Relaxed structures: Fm-3m TaC(100) on P63/mmc ZrNi3(10-10)

7 cells of TaC(100) on 3 of ZrNi3(10-10), with [013] along [1-213]; the film is strained by +0.7% and −4.0% in the plane and +0.6% along its normal. The learned potential PET-MAD placed the film on the substrate, for up to three pairs of terminations. DFT then relaxed up to 6 Å on each side of the interface, with the rest of the substrate held and the rest of the film rigid, and the same atoms of each slab alone.

The interface (42 C, 54 Ni, 42 Ta and 18 Zr atoms), relaxed in r2SCAN+rVV10:
156
Lattice="4.2634 5.2483 0 -8.5268 5.2483 0 0 0 40.32" pbc="T T F"
Ni -3.198 4.02 7.437
Ni 1.065 4.02 7.437
Ni -7.46 6.475 7.436
Ni -3.197 6.475 7.436
Ni 1.067 6.475 7.436
Ni -3.198 9.268 7.437
Ni -5.33 5.249 8.046
Ni -1.067 5.249 8.046
Ni 3.196 5.249 8.046
Zr -1.065 2.625 8.142
Zr -5.328 7.873 8.142
Zr -1.065 7.873 8.142
Zr -7.462 5.248 9.634
Zr -3.198 5.248 9.634
Zr 1.065 5.248 9.634
Ni -3.197 2.625 9.766
Ni 1.066 2.625 9.766
Ni -3.197 7.873 9.766
Ni -1.066 1.412 10.468
Ni -5.33 3.836 10.468
Ni -1.066 3.836 10.468
Ni -5.33 6.66 10.468
Ni -1.066 6.66 10.468
Ni -5.33 9.085 10.468
Ni 1.066 1.402 11.88
Ni -3.198 3.847 11.881
Ni 1.065 3.847 11.881
Ni -3.197 6.651 11.88
Ni 1.066 6.651 11.88
Ni -3.198 9.096 11.881
Ni -1.066 2.624 12.583
Ni -5.329 7.872 12.583
Ni -1.066 7.872 12.583
Zr -5.329 5.248 12.684
Zr -1.066 5.248 12.684
Zr 3.198 5.248 12.684
Zr -3.198 2.624 14.199
Zr 1.066 2.624 14.199
Zr -3.198 7.872 14.199
Ni -7.461 5.248 14.301
Ni -3.198 5.248 14.301
Ni 1.066 5.248 14.301
Ni -1.057 1.225 15.033
Ni -5.331 4.007 15.019
Ni -1.074 4.012 15.008
Ni 3.196 4.03 15.02
Ni -5.334 6.468 15.02
Ni -1.069 6.484 15.008
Ni 1.073 3.999 16.395
Ni -3.204 6.408 16.378
Ni 1.047 6.508 16.402
Ni -3.203 9.344 16.393
Ni -3.221 3.991 16.459
Ni -7.434 6.487 16.484
Ni -5.329 5.222 17.118
Ni -1.092 5.239 17.078
Ni 3.2 5.258 17.16
Zr -1.064 2.618 17.291
Zr -5.234 7.905 17.25
Zr -1.176 7.867 17.319
Zr 0.995 5.252 18.552
Ni -3.097 2.701 18.8
Zr -3.099 5.364 18.794
Ni 0.882 2.471 18.871
Zr -7.554 5.09 18.91
Ni -5.495 6.501 19.215
Ni -5.115 4.037 19.392
Ni 2.827 3.669 19.712
Ni -1.28 1.154 19.759
Ni -0.958 3.982 19.782
Ni -0.795 6.795 19.795
Ni -3.253 7.828 19.821
Ta -2.808 2.919 21.504
C -3.968 4.786 21.467
Ta 0.356 2.17 21.624
C 2.153 3.328 21.622
C -7.009 5.545 21.581
C -1.532 1.077 21.668
Ta -5.818 3.67 21.735
C -0.924 4.021 21.692
Ta 0.929 5.153 21.684
Ta -5.17 6.684 21.654
C -0.324 7.008 21.688
C -3.349 7.792 21.716
Ta -2.163 5.881 21.778
Ta -4.538 9.703 21.79
C 0.31 2.174 23.845
C -2.754 2.919 23.839
Ta -1.522 1.083 23.886
Ta 2.12 3.29 23.918
C -5.793 3.667 23.89
Ta -0.935 4.019 23.872
Ta -3.967 4.778 23.928
C 0.914 5.164 23.854
Ta -6.993 5.559 23.925
C -2.135 5.913 23.902
C -5.178 6.663 23.858
Ta -0.283 7.043 23.896
Ta -3.361 7.784 23.92
C -4.569 9.676 23.91
C -1.528 1.046 26.14
Ta 0.297 2.175 26.112
Ta -2.741 2.917 26.14
C 2.129 3.297 26.143
Ta -5.79 3.67 26.115
C -0.915 4.044 26.138
C -3.958 4.794 26.144
Ta 0.912 5.167 26.125
Ta -2.121 5.91 26.119
Ta -5.18 6.67 26.121
C -0.307 7.044 26.141
Ta -4.582 9.677 26.119
C -7.009 5.548 26.151
C -3.351 7.792 26.154
Ta -1.526 1.044 28.369
C 0.302 2.169 28.369
C -2.744 2.919 28.369
Ta 2.129 3.294 28.369
C -5.789 3.669 28.369
Ta -0.917 4.043 28.369
Ta -3.962 4.793 28.369
C 0.911 5.168 28.369
Ta -7.007 5.543 28.369
C -2.135 5.918 28.369
C -5.18 6.668 28.369
Ta -0.307 7.042 28.369
Ta -3.353 7.792 28.369
C -4.571 9.667 28.369
Ta 0.3 2.171 30.548
Ta -2.745 2.92 30.548
Ta -5.79 3.67 30.548
Ta 0.909 5.17 30.548
Ta -2.136 5.919 30.548
Ta -5.181 6.669 30.548
Ta -4.572 9.668 30.548
C -1.527 1.045 30.629
C 2.127 3.294 30.629
C -0.918 4.044 30.629
C -3.963 4.794 30.629
C -7.009 5.544 30.629
C -0.309 7.043 30.629
C -3.354 7.793 30.629
Ta -1.524 1.05 32.697
Ta 2.13 3.299 32.697
Ta -0.915 4.049 32.697
Ta -3.96 4.799 32.697
Ta -7.006 5.548 32.697
Ta -0.306 7.048 32.697
Ta -3.351 7.798 32.697
C 0.303 2.174 32.937
C -2.742 2.924 32.937
C -5.788 3.674 32.937
C 0.912 5.173 32.937
C -2.133 5.923 32.937
C -5.179 6.673 32.937
C -4.57 9.672 32.937

The strained slab of Fm-3m TaC(100) alone (42 C and 42 Ta atoms), relaxed in r2SCAN+rVV10:
84
Lattice="4.2634 5.2483 0 -8.5268 5.2483 0 0 0 25.6" pbc="T T F"
C -1.582 0.986 7.12
C 2.072 3.235 7.12
C -0.973 3.984 7.12
C -4.018 4.734 7.12
C -7.064 5.484 7.12
C -0.364 6.984 7.12
C -3.409 7.733 7.12
Ta 0.245 2.11 7.341
Ta -2.8 2.86 7.341
Ta -5.846 3.61 7.341
Ta 0.854 5.109 7.341
Ta -2.191 5.859 7.341
Ta -5.236 6.609 7.341
Ta -4.627 9.608 7.341
C 0.245 2.11 9.417
C -2.8 2.859 9.417
C -5.846 3.609 9.417
C 0.854 5.109 9.417
C -2.191 5.859 9.417
C -5.237 6.608 9.417
C -4.628 9.607 9.417
Ta -1.583 0.985 9.487
Ta 2.072 3.235 9.487
Ta -0.973 3.985 9.487
Ta -4.019 4.734 9.487
Ta -7.064 5.484 9.487
Ta -0.364 6.984 9.487
Ta -3.41 7.733 9.487
Ta 0.245 2.111 11.64
Ta -2.8 2.861 11.64
Ta -5.846 3.611 11.64
Ta 0.854 5.11 11.64
Ta -2.191 5.86 11.64
Ta -5.237 6.61 11.64
Ta -4.627 9.609 11.64
C -1.582 0.987 11.709
C 2.072 3.236 11.709
C -0.973 3.986 11.709
C -4.018 4.736 11.709
C -7.064 5.486 11.709
C -0.364 6.985 11.709
C -3.409 7.735 11.709
Ta -1.582 0.985 13.919
C 0.245 2.11 13.919
C -2.8 2.86 13.919
Ta 2.072 3.234 13.919
C -5.846 3.609 13.919
Ta -0.973 3.984 13.919
Ta -4.018 4.734 13.919
C 0.854 5.109 13.919
Ta -7.064 5.484 13.919
C -2.191 5.859 13.919
C -5.236 6.608 13.919
Ta -0.364 6.983 13.919
Ta -3.409 7.733 13.919
C -4.627 9.607 13.919
Ta 0.244 2.111 16.098
Ta -2.801 2.861 16.098
Ta -5.847 3.611 16.098
Ta 0.853 5.11 16.098
Ta -2.192 5.86 16.098
Ta -5.238 6.61 16.098
Ta -4.629 9.609 16.098
C -1.584 0.986 16.179
C 2.071 3.235 16.179
C -0.975 3.985 16.179
C -4.02 4.735 16.179
C -7.065 5.484 16.179
C -0.365 6.984 16.179
C -3.411 7.734 16.179
Ta -1.581 0.991 18.247
Ta 2.074 3.24 18.247
Ta -0.972 3.99 18.247
Ta -4.017 4.739 18.247
Ta -7.062 5.489 18.247
Ta -0.363 6.989 18.247
Ta -3.408 7.738 18.247
C 0.247 2.115 18.487
C -2.799 2.865 18.487
C -5.844 3.615 18.487
C 0.856 5.114 18.487
C -2.19 5.864 18.487
C -5.235 6.614 18.487
C -4.626 9.613 18.487

The interface (42 C, 54 Ni, 42 Ta and 18 Zr atoms), relaxed in r2SCAN+rVV10:
156
Lattice="4.2634 5.2483 0 -8.5268 5.2483 0 0 0 40.32" pbc="T T F"
Zr -3.195 2.626 7.436
Zr 1.069 2.626 7.436
Zr -3.194 7.874 7.436
Ni -7.461 5.248 7.6
Ni -3.198 5.248 7.6
Ni 1.066 5.248 7.6
Ni -1.063 1.2 8.151
Ni -5.329 4.05 8.152
Ni -1.065 4.05 8.152
Ni 3.198 4.05 8.152
Ni -5.327 6.449 8.151
Ni -1.063 6.449 8.151
Ni -3.196 3.999 9.62
Ni 1.068 3.999 9.62
Ni -7.458 6.501 9.62
Ni -3.195 6.501 9.62
Ni 1.068 6.501 9.62
Ni -3.196 9.247 9.62
Ni -5.329 5.25 10.324
Ni -1.065 5.25 10.324
Ni 3.198 5.25 10.324
Zr -1.064 2.626 10.35
Zr -5.328 7.874 10.35
Zr -1.064 7.874 10.35
Zr -7.46 5.248 11.93
Zr -3.197 5.248 11.93
Zr 1.066 5.248 11.93
Ni -3.197 2.625 12.007
Ni 1.066 2.625 12.007
Ni -3.197 7.873 12.007
Ni -1.066 1.4 12.713
Ni -5.329 3.848 12.713
Ni -1.066 3.848 12.713
Ni -5.329 6.648 12.713
Ni -1.066 6.648 12.713
Ni -5.329 9.097 12.713
Ni 1.066 1.4 14.126
Ni -3.198 3.848 14.126
Ni 1.066 3.848 14.126
Ni -3.198 6.648 14.126
Ni 1.066 6.648 14.126
Ni -3.198 9.097 14.126
Ni -5.326 7.884 14.813
Ni -1.034 7.865 14.845
Ni -1.09 2.627 14.88
Zr -5.349 5.223 14.889
Zr -1.049 5.229 14.854
Zr 3.197 5.294 14.933
Ni -3.236 5.178 16.349
Zr -3.214 7.865 16.441
Zr 1.127 2.666 16.462
Ni -7.439 5.286 16.495
Ni 1.06 5.275 16.545
Zr -3.21 2.592 16.703
Ni -1.166 6.477 17.044
Ni -1.137 3.991 17.154
Ni 3.288 4.091 17.19
Ni -5.268 6.387 17.208
Ni -5.342 3.988 17.323
Ni -1.013 1.269 17.451
Ni -3.304 5.813 18.553
Ni 1.685 4.699 18.749
Ni -7.161 6.399 18.653
Ni -3.205 9.4 18.651
Ni -0.568 5.373 18.959
Zr -1.661 7.537 19.337
Zr -5.132 7.869 19.322
Zr -0.126 3.005 19.351
Ni -5.362 5.004 19.691
Ni -2.628 3.972 19.794
Ni 3.682 5.574 19.787
Ni 1.234 6.769 19.769
C -0.257 0.4 21.64
C 0.339 3.387 21.613
C -5.698 4.926 21.581
Ta -0.838 5.298 21.624
C 0.98 6.418 21.65
C -2.027 7.189 21.602
C -5.114 7.912 21.601
C -2.664 4.18 21.669
Ta 2.136 4.533 21.679
Ta -3.837 6.046 21.672
Ta -6.942 6.757 21.684
Ta -3.282 9.065 21.673
Ta -1.479 2.27 21.824
Ta -4.461 3.067 21.786
C -0.843 5.292 23.843
C -3.885 6.049 23.84
C -6.936 6.787 23.849
Ta -5.107 7.913 23.846
C -3.281 9.038 23.841
Ta -0.238 0.401 23.881
C -1.459 2.284 23.923
C -4.493 3.048 23.896
Ta 0.369 3.407 23.893
Ta -2.653 4.183 23.908
C 2.194 4.531 23.85
Ta -5.717 4.925 23.872
Ta 0.963 6.402 23.909
Ta -2.057 7.174 23.883
C -0.235 0.413 26.121
Ta -1.452 2.291 26.101
Ta -4.5 3.043 26.093
C 0.376 3.415 26.14
C -2.673 4.169 26.129
Ta 2.202 4.538 26.1
C -5.718 4.918 26.115
Ta -0.848 5.291 26.115
Ta -3.893 6.04 26.094
C 0.982 6.413 26.129
Ta -6.937 6.791 26.085
C -2.065 7.167 26.136
C -5.108 7.913 26.125
Ta -3.276 9.034 26.084
Ta -0.236 0.417 28.349
C -1.454 2.291 28.349
C -4.499 3.041 28.349
Ta 0.373 3.416 28.349
Ta -2.672 4.166 28.349
C 2.2 4.541 28.349
Ta -5.717 4.915 28.349
C -0.845 5.29 28.349
C -3.89 6.04 28.349
Ta 0.982 6.415 28.349
C -6.936 6.79 28.349
Ta -2.063 7.165 28.349
Ta -5.108 7.914 28.349
C -3.281 9.039 28.349
Ta -1.455 2.293 30.528
Ta -4.5 3.043 30.528
Ta 2.199 4.542 30.528
Ta -0.846 5.292 30.528
Ta -3.891 6.042 30.528
Ta -6.937 6.791 30.528
Ta -3.282 9.041 30.528
C -0.237 0.418 30.609
C 0.372 3.417 30.609
C -2.674 4.167 30.609
C -5.719 4.916 30.609
C 0.981 6.416 30.609
C -2.065 7.165 30.609
C -5.11 7.915 30.609
Ta -0.234 0.422 32.677
Ta 0.375 3.421 32.677
Ta -2.671 4.171 32.677
Ta -5.716 4.921 32.677
Ta 0.984 6.42 32.677
Ta -2.062 7.17 32.677
Ta -5.107 7.92 32.677
C -1.452 2.297 32.917
C -4.498 3.046 32.917
C 2.202 4.546 32.917
C -0.843 5.296 32.917
C -3.889 6.045 32.917
C -6.934 6.795 32.917
C -3.28 9.044 32.917
